Relaxed crystal structures

La3BiSe3 (Pm-3m), relaxed in r2SCAN+rVV10:
{"group": "Pm-3m", "cell": {"a": 6.238}, "sites": [["Bi", "1a", 0, 0, 0], ["La", "3d", 0.5, 0, 0], ["Se", "3c", 0, 0.5, 0.5]]}

La3BiO2Se (R3m), relaxed in r2SCAN+rVV10:
{"group": "R3m", "cell": {"a": 4.243, "c": 33.532}, "sites": [["La", "3a", 0, 0, 0.2907], ["La", "3a", 0, 0, 0.7113], ["La", "3a", 0, 0, 0.4965], ["O", "3a", 0, 0, 0.6437], ["O", "3a", 0, 0, 0.362], ["Se", "3a", 0, 0, 0.1074], ["Bi", "3a", 0, 0, 0.8895]]}

LaOSe (P-3m1), relaxed in r2SCAN+rVV10:
{"group": "P-3m1", "cell": {"a": 4.125, "c": 9.219}, "sites": [["La", "2d", "1/3", "2/3", 0.3356], ["O", "2d", "1/3", "2/3", 0.5961], ["Se", "2c", 0, 0, 0.1252]]}

La3BiO3Se3 (R-3m), relaxed in r2SCAN+rVV10:
{"group": "R-3m", "cell": {"a": 4.091, "c": 94.169}, "sites": [["La", "6c", 0, 0, 0.6827], ["La", "6c", 0, 0, 0.393], ["La", "6c", 0, 0, 0.7584], ["O", "6c", 0, 0, 0.3427], ["O", "6c", 0, 0, 0.733], ["O", "6c", 0, 0, 0.4185], ["Se", "6c", 0, 0, 0.0379], ["Se", "6c", 0, 0, 0.1137], ["Se", "6c", 0, 0, 0.818], ["Bi", "6c", 0, 0, 0.468]]}
